Relaxed structures: Fm-3m Pt(111) on P63/mmc GaS(0001)

12 cells of Pt(111) on 7 of GaS(0001), with [1-21] along [5-4-10]; the film is strained by −1.8% and −1.8% in the plane and +2.6% along its normal. The learned potential PET-MAD placed the film on the substrate, for up to three pairs of terminations. DFT then relaxed up to 6 Å on each side of the interface, with the rest of the substrate held and the rest of the film rigid, and the same atoms of each slab alone.

The interface (Ga42Pt72S42), relaxed in r2SCAN+rVV10:
156
Lattice="-1.7892 9.2969 0 -7.1568 -6.198 0 0 0 48" pbc="T T F"
S -7.157 -4.129 6.935
S -5.368 -1.03 6.935
S -1.789 -1.03 6.935
S -7.157 2.069 6.935
S -3.578 2.069 6.935
S -5.367 5.168 6.935
S -1.789 5.168 6.935
Ga -7.157 -2.063 8.015
Ga -3.579 -2.063 8.015
Ga -5.368 1.036 8.015
Ga -1.789 1.036 8.015
Ga -7.157 4.135 8.015
Ga -3.579 4.135 8.015
Ga -1.789 7.234 8.015
Ga -7.155 -2.067 10.461
Ga -3.576 -2.066 10.461
Ga -5.366 1.032 10.461
Ga -1.787 1.032 10.461
Ga -7.155 4.131 10.461
Ga -3.576 4.131 10.461
Ga -1.787 7.23 10.461
S -7.157 -4.132 11.537
S -5.368 -1.033 11.537
S -1.789 -1.033 11.537
S -7.157 2.066 11.537
S -3.578 2.066 11.537
S -5.368 5.165 11.537
S -1.789 5.165 11.537
S -7.157 -2.066 14.688
S -3.578 -2.066 14.688
S -5.368 1.033 14.688
S -1.789 1.033 14.688
S -7.157 4.132 14.688
S -3.578 4.132 14.688
S -1.789 7.231 14.688
Ga -7.157 -4.132 15.762
Ga -5.368 -1.033 15.762
Ga -1.789 -1.033 15.762
Ga -7.157 2.066 15.762
Ga -3.578 2.066 15.762
Ga -5.368 5.165 15.762
Ga -1.789 5.165 15.762
Ga -7.157 -4.132 18.199
Ga -5.368 -1.033 18.199
Ga -1.789 -1.033 18.199
Ga -7.157 2.066 18.199
Ga -3.578 2.066 18.199
Ga -5.368 5.165 18.199
Ga -1.789 5.165 18.199
S -7.157 -2.066 19.273
S -3.578 -2.066 19.273
S -5.368 1.033 19.273
S -1.789 1.033 19.273
S -7.157 4.132 19.273
S -3.578 4.132 19.273
S -1.789 7.231 19.273
S -7.157 -4.132 22.424
S -5.368 -1.033 22.424
S -1.789 -1.033 22.424
S -7.157 2.066 22.424
S -3.578 2.066 22.424
S -5.368 5.165 22.424
S -1.789 5.165 22.424
Ga -7.159 -2.07 23.47
Ga -3.574 -2.066 23.47
Ga -5.37 1.038 23.469
Ga -1.79 1.037 23.51
Ga -7.153 4.132 23.51
Ga -3.578 4.132 23.521
Ga -1.792 7.229 23.51
Ga -7.158 -2.107 25.885
Ga -3.536 -2.052 25.883
Ga -5.394 1.058 25.882
Ga -1.78 1.072 25.965
Ga -7.119 4.113 25.967
Ga -3.571 4.133 25.986
Ga -1.818 7.214 25.968
S -5.362 -1.034 26.934
S -7.077 -4.114 27.078
S -1.838 -0.979 27.075
S -7.171 1.992 27.075
S -3.649 2.045 27.068
S -1.727 5.11 27.074
S -5.338 5.241 27.072
Pt -5.36 -1.033 29.22
Pt -6.302 -3.644 29.326
Pt -2.623 -0.559 29.331
Pt -7.138 1.086 29.326
Pt -4.394 1.568 29.331
Pt -0.945 4.685 29.338
Pt -5.367 6.129 29.342
Pt -1.778 2.061 29.614
Pt -8.928 3.096 29.621
Pt -6.24 3.61 29.614
Pt -2.677 6.706 29.613
Pt -3.57 4.122 29.685
Pt -5.063 -2.573 31.599
Pt -6.82 -0.496 31.59
Pt -4.147 -0.019 31.601
Pt -7.726 -3.065 31.792
Pt -5.911 2.059 31.798
Pt -4.174 7.22 31.806
Pt -5.948 -5.12 31.877
Pt -1.487 0.481 31.882
Pt -8.577 1.553 31.876
Pt -3.264 2.552 31.916
Pt -5.055 4.679 31.917
Pt -2.331 5.167 31.909
Pt -6.496 -2.054 34.027
Pt -3.839 -1.55 34.045
Pt -5.607 0.495 34.029
Pt -7.41 -4.639 34.14
Pt -4.724 -4.091 34.13
Pt -8.251 -0.008 34.115
Pt -2.957 0.996 34.127
Pt -7.385 2.591 34.142
Pt -2.926 8.253 34.15
Pt -4.724 3.092 34.167
Pt -2.026 3.607 34.161
Pt -3.814 5.691 34.171
Pt -6.18 -3.623 36.428
Pt -7.969 -1.557 36.428
Pt -5.285 -1.04 36.428
Pt -2.602 -0.524 36.428
Pt -7.075 1.026 36.428
Pt -4.391 1.542 36.428
Pt -1.707 2.059 36.428
Pt -8.864 3.092 36.428
Pt -6.18 3.608 36.428
Pt -3.496 4.125 36.428
Pt -5.285 6.191 36.428
Pt -2.602 6.707 36.428
Pt -7.668 -3.106 38.741
Pt -4.985 -2.589 38.741
Pt -6.774 -0.523 38.741
Pt -4.09 -0.007 38.741
Pt -1.406 0.51 38.741
Pt -8.563 1.543 38.741
Pt -5.879 2.059 38.741
Pt -3.195 2.576 38.741
Pt -7.668 4.125 38.741
Pt -4.984 4.642 38.741
Pt -2.301 5.158 38.741
Pt -4.09 7.224 38.741
Pt -7.372 -4.653 41.093
Pt -6.477 -2.07 41.093
Pt -3.794 -1.554 41.093
Pt -8.267 -0.004 41.093
Pt -5.583 0.512 41.093
Pt -2.899 1.029 41.093
Pt -7.372 2.578 41.093
Pt -4.688 3.095 41.093
Pt -2.004 3.611 41.093
Pt -6.477 5.161 41.093
Pt -3.794 5.677 41.093
Pt -2.899 8.26 41.093

The strained slab of Fm-3m Pt(111) alone (Pt72), relaxed in r2SCAN+rVV10:
72
Lattice="-1.7892 9.2969 0 -7.1568 -6.198 0 0 0 25.6" pbc="T T F"
Pt -6.276 -3.61 7.015
Pt -3.592 -3.093 7.015
Pt -5.382 -1.027 7.014
Pt -2.698 -0.511 7.015
Pt -0.014 0.006 7.015
Pt -7.171 1.039 7.015
Pt -4.487 1.555 7.015
Pt -1.803 2.072 7.015
Pt -6.276 3.621 7.015
Pt -3.592 4.138 7.015
Pt -0.909 4.654 7.015
Pt -2.698 6.72 7.015
Pt -5.97 -5.156 9.345
Pt -5.075 -2.574 9.345
Pt -2.391 -2.057 9.345
Pt -6.864 -0.508 9.345
Pt -4.18 0.009 9.345
Pt -1.497 0.525 9.345
Pt -5.97 2.075 9.345
Pt -3.286 2.591 9.345
Pt -0.602 3.108 9.345
Pt -5.075 4.658 9.345
Pt -2.391 5.174 9.345
Pt -1.496 7.756 9.345
Pt -7.418 -4.646 11.652
Pt -6.524 -2.063 11.651
Pt -3.84 -1.547 11.651
Pt -8.313 0.003 11.651
Pt -5.629 0.519 11.651
Pt -2.945 1.036 11.652
Pt -7.418 2.585 11.652
Pt -4.734 3.102 11.652
Pt -2.051 3.618 11.652
Pt -6.524 5.168 11.652
Pt -3.84 5.684 11.652
Pt -2.945 8.267 11.651
Pt -6.195 -3.616 13.954
Pt -7.984 -1.55 13.954
Pt -5.3 -1.033 13.954
Pt -2.617 -0.517 13.954
Pt -7.09 1.033 13.954
Pt -4.406 1.549 13.954
Pt -1.722 2.066 13.954
Pt -8.879 3.099 13.954
Pt -6.195 3.615 13.954
Pt -3.511 4.132 13.954
Pt -5.3 6.198 13.954
Pt -2.617 6.714 13.954
Pt -7.683 -3.099 16.266
Pt -4.999 -2.582 16.266
Pt -6.789 -0.516 16.266
Pt -4.105 0 16.266
Pt -1.421 0.517 16.266
Pt -8.578 1.55 16.266
Pt -5.894 2.066 16.266
Pt -3.21 2.583 16.266
Pt -7.683 4.132 16.266
Pt -4.999 4.649 16.266
Pt -2.316 5.165 16.266
Pt -4.105 7.231 16.266
Pt -7.387 -4.646 18.619
Pt -6.492 -2.063 18.619
Pt -3.809 -1.547 18.619
Pt -8.281 0.003 18.619
Pt -5.598 0.519 18.619
Pt -2.914 1.036 18.619
Pt -7.387 2.585 18.619
Pt -4.703 3.102 18.619
Pt -2.019 3.618 18.619
Pt -6.492 5.168 18.619
Pt -3.808 5.684 18.619
Pt -2.914 8.267 18.619
